Relaxed surfaces of CaSr3Bi4Fr4 (P4/nmm)

Miller indices refer to the conventional cell with roughly a = 5.7 Å, c = 36.2 Å. A slab's termination, or an adsorbate's site, needn't be the most stable one. Unless it was free, the lattice is the bulk crystal's, which may come from another functional.

A (001) slab (8 Bi, 2 Ca, 8 Fr and 6 Sr atoms), relaxed in r2SCAN+rVV10 with the first 16 atoms held:
24
Lattice="5.6874 0 0 0 5.6874 0 0 0 50.531" pbc="T T F"
Bi 4.266 4.266 13.102
Fr 1.422 1.422 14.713
Fr 4.266 4.266 17.091
Bi 1.422 1.422 18.669
Sr 4.266 1.422 20.484
Sr 1.422 4.266 20.484
Bi 4.266 4.266 22.299
Fr 1.422 1.422 23.873
Fr 4.266 4.266 26.247
Bi 1.422 1.422 27.821
Sr 4.266 1.422 29.636
Sr 1.422 4.266 29.636
Bi 4.266 4.266 31.451
Fr 1.422 1.422 33.025
Fr 4.266 4.266 35.399
Bi 1.422 1.422 36.973
Fr 4.266 4.266 8.403
Bi 1.422 1.422 9.949
Ca 4.266 1.422 11.542
Ca 1.422 4.266 11.542
Sr 4.266 1.422 38.78
Sr 1.422 4.266 38.78
Bi 4.266 4.266 40.616
Fr 1.422 1.422 42.139

A (108) slab (24 Bi, 6 Ca, 24 Fr and 18 Sr atoms), relaxed in r2SCAN+rVV10 with the first 24 atoms held:
72
Lattice="5.6874 0 0 0 58.1484 0 0 0 25.7091" pbc="T T F"
Sr 4.266 0.012 11.892
Sr 4.266 14.611 11.969
Sr 4.266 29.21 12.047
Ca 4.266 43.686 11.969
Bi 4.266 54.805 12.242
Bi 4.266 11.256 12.32
Bi 4.266 25.855 12.398
Bi 4.266 40.482 12.511
Fr 4.266 47.892 12.688
Fr 4.266 4.348 12.772
Fr 1.422 51.597 12.778
Fr 1.422 8.051 12.859
Fr 4.266 18.947 12.85
Fr 1.422 22.65 12.937
Fr 4.266 33.549 12.932
Fr 1.422 37.254 13.021
Bi 1.422 44.664 13.198
Bi 1.422 1.142 13.311
Bi 1.422 15.741 13.389
Bi 1.422 30.341 13.467
Sr 1.422 12.386 13.74
Ca 1.422 41.46 13.74
Sr 1.422 55.936 13.662
Sr 1.422 26.985 13.818
Sr 4.266 4.494 8.248
Sr 4.266 19.092 8.325
Sr 4.266 33.678 8.392
Ca 4.266 47.887 8.567
Bi 4.266 1.261 8.832
Bi 4.266 15.858 8.908
Bi 4.266 30.447 8.984
Fr 1.422 56.489 9.024
Fr 1.422 12.941 9.101
Bi 4.266 44.836 9.052
Fr 1.422 27.53 9.178
Fr 4.266 52.038 9.337
Fr 4.266 8.641 9.378
Fr 1.422 41.909 9.368
Bi 1.422 5.783 9.547
Fr 4.266 23.238 9.456
Bi 1.422 20.381 9.624
Fr 4.266 37.809 9.566
Bi 1.422 49.116 9.574
Bi 1.422 34.968 9.697
Sr 1.422 2.425 10.129
Sr 1.422 17.023 10.207
Ca 1.422 45.889 10.158
Sr 1.422 31.616 10.281
Sr 4.266 53.53 15.429
Sr 4.266 9.974 15.502
Sr 4.266 24.572 15.58
Ca 4.266 39.257 15.551
Bi 4.266 50.178 16.012
Bi 4.266 6.616 16.085
Bi 4.266 36.03 16.135
Fr 1.422 47.337 16.143
Bi 4.266 21.214 16.162
Fr 1.422 3.759 16.253
Fr 1.422 18.356 16.331
Fr 4.266 43.237 16.341
Fr 1.422 33.108 16.372
Fr 4.266 57.616 16.531
Fr 4.266 14.056 16.608
Fr 4.266 28.657 16.685
Bi 1.422 40.31 16.657
Bi 1.422 54.699 16.725
Bi 1.422 11.14 16.801
Bi 1.422 25.737 16.877
Ca 1.422 37.259 17.143
Sr 1.422 51.468 17.317
Sr 1.422 7.906 17.384
Sr 1.422 22.503 17.461

A (001) slab (8 Bi, 2 Ca, 8 Fr and 6 Sr atoms), relaxed in r2SCAN+rVV10 with the first 16 atoms held:
24
Lattice="5.6874 0 0 0 5.6874 0 0 0 50.5352" pbc="T T F"
Bi 4.266 4.266 13.554
Fr 1.422 1.422 15.132
Fr 4.266 4.266 17.51
Bi 1.422 1.422 19.121
Ca 4.266 1.422 20.692
Ca 1.422 4.266 20.692
Bi 4.266 4.266 22.262
Fr 1.422 1.422 23.873
Fr 4.266 4.266 26.251
Bi 1.422 1.422 27.829
Sr 4.266 1.422 29.645
Sr 1.422 4.266 29.645
Bi 4.266 4.266 31.459
Fr 1.422 1.422 33.033
Fr 4.266 4.266 35.407
Bi 1.422 1.422 36.981
Fr 4.266 4.266 8.383
Bi 1.422 1.422 9.908
Sr 4.266 1.422 11.745
Sr 1.422 4.266 11.745
Sr 4.266 1.422 38.789
Sr 1.422 4.266 38.789
Bi 4.266 4.266 40.626
Fr 1.422 1.422 42.15

A (103) slab (24 Bi, 6 Ca, 24 Fr and 18 Sr atoms), relaxed in r2SCAN+rVV10:
72
Lattice="5.6874 0 0 0 40.0276 0 0 0 34.3014" pbc="T T F"
Fr 4.266 25.64 8.528
Sr 4.266 21.33 9.404
Fr 4.266 15.066 9.773
Bi 1.422 23.007 10.001
Bi 4.266 29.086 10.283
Sr 4.266 10.786 10.653
Ca 1.422 30.176 10.846
Fr 4.266 4.451 11.003
Bi 1.422 12.472 11.249
Bi 4.266 18.606 11.337
Sr 4.266 0.128 11.841
Sr 1.422 20.218 11.957
Fr 1.422 26.406 12.147
Fr 4.266 33.687 12.222
Bi 1.422 1.823 12.444
Bi 4.266 8.031 12.54
Sr 1.422 9.651 13.187
Fr 1.422 16.006 13.282
Ca 4.266 29.579 13.4
Fr 4.266 23.259 13.461
Bi 4.266 37.375 13.724
Bi 1.422 31.131 13.95
Sr 1.422 39.014 14.361
Fr 1.422 5.403 14.472
Sr 4.266 19.081 14.648
Fr 4.266 12.707 14.718
Bi 4.266 26.948 15.266
Bi 1.422 20.753 15.359
Fr 1.422 34.816 15.709
Fr 4.266 2.074 15.885
Sr 4.266 8.489 15.86
Ca 1.422 28.456 15.861
Bi 4.266 16.271 16.54
Bi 1.422 10.145 16.592
Sr 4.266 37.887 17.046
Fr 1.422 24.352 17.082
Fr 4.266 31.461 17.22
Sr 1.422 17.926 17.256
Bi 4.266 5.64 17.71
Bi 1.422 39.541 17.761
Sr 1.422 7.296 18.441
Fr 1.422 13.711 18.416
Ca 4.266 27.357 18.44
Fr 4.266 20.997 18.592
Bi 4.266 35.06 18.943
Bi 1.422 28.865 19.036
Fr 1.422 3.078 19.584
Sr 1.422 36.732 19.653
Fr 4.266 10.382 19.83
Sr 4.266 16.799 19.94
Bi 4.266 24.682 20.351
Bi 1.422 18.437 20.578
Fr 1.422 32.554 20.84
Ca 1.422 26.233 20.901
Fr 4.266 39.806 21.02
Sr 4.266 6.134 21.114
Bi 1.422 7.754 21.761
Bi 4.266 13.962 21.857
Fr 1.422 22.125 22.079
Fr 4.266 29.407 22.154
Sr 4.266 35.594 22.344
Sr 1.422 15.657 22.46
Bi 1.422 37.207 22.964
Bi 4.266 3.313 23.053
Fr 1.422 11.334 23.299
Ca 4.266 25.637 23.455
Sr 1.422 4.999 23.649
Bi 1.422 26.727 24.018
Bi 4.266 32.805 24.3
Fr 1.422 0.719 24.528
Sr 1.422 34.482 24.897
Fr 1.422 30.173 25.774

A (102) slab (16 Bi, 4 Ca, 16 Fr and 12 Sr atoms), relaxed in r2SCAN+rVV10 with the first 24 atoms held:
48
Lattice="5.6874 0 0 0 37.9537 0 0 0 28.2932" pbc="T T F"
Fr 1.422 11.908 11.774
Fr 1.422 31.083 11.837
Bi 4.266 3.827 12.216
Bi 4.266 22.994 12.276
Sr 1.422 5.559 12.76
Sr 4.266 15.142 12.79
Sr 1.422 24.725 12.82
Ca 4.266 34.119 12.79
Bi 1.422 16.873 13.334
Bi 1.422 35.617 13.261
Fr 4.266 8.791 13.776
Fr 4.266 27.963 13.837
Fr 1.422 1.469 14.456
Fr 1.422 20.64 14.517
Bi 4.266 12.558 14.959
Bi 4.266 31.768 15.032
Sr 4.266 4.706 15.473
Sr 1.422 14.289 15.503
Sr 4.266 23.873 15.533
Ca 1.422 33.266 15.503
Bi 1.422 6.437 16.017
Bi 1.422 25.605 16.077
Fr 4.266 17.523 16.519
Fr 4.266 36.301 16.457
Fr 4.266 10.458 8.529
Fr 4.266 29.644 8.606
Bi 4.266 14.173 9.633
Bi 4.266 33.404 9.714
Sr 4.266 6.341 10.045
Sr 1.422 15.677 9.97
Sr 4.266 25.51 10.104
Ca 1.422 34.542 10.191
Bi 1.422 8.093 10.445
Bi 1.422 27.268 10.5
Fr 4.266 0.072 11.154
Fr 4.266 19.249 11.349
Fr 1.422 10.182 16.944
Fr 1.422 29.359 17.139
Bi 4.266 2.164 17.793
Bi 4.266 21.338 17.848
Ca 4.266 32.843 18.103
Sr 1.422 3.921 18.189
Sr 1.422 23.09 18.249
Sr 4.266 13.754 18.323
Bi 1.422 33.981 18.58
Bi 1.422 15.258 18.661
Fr 1.422 37.74 19.687
Fr 1.422 18.973 19.765
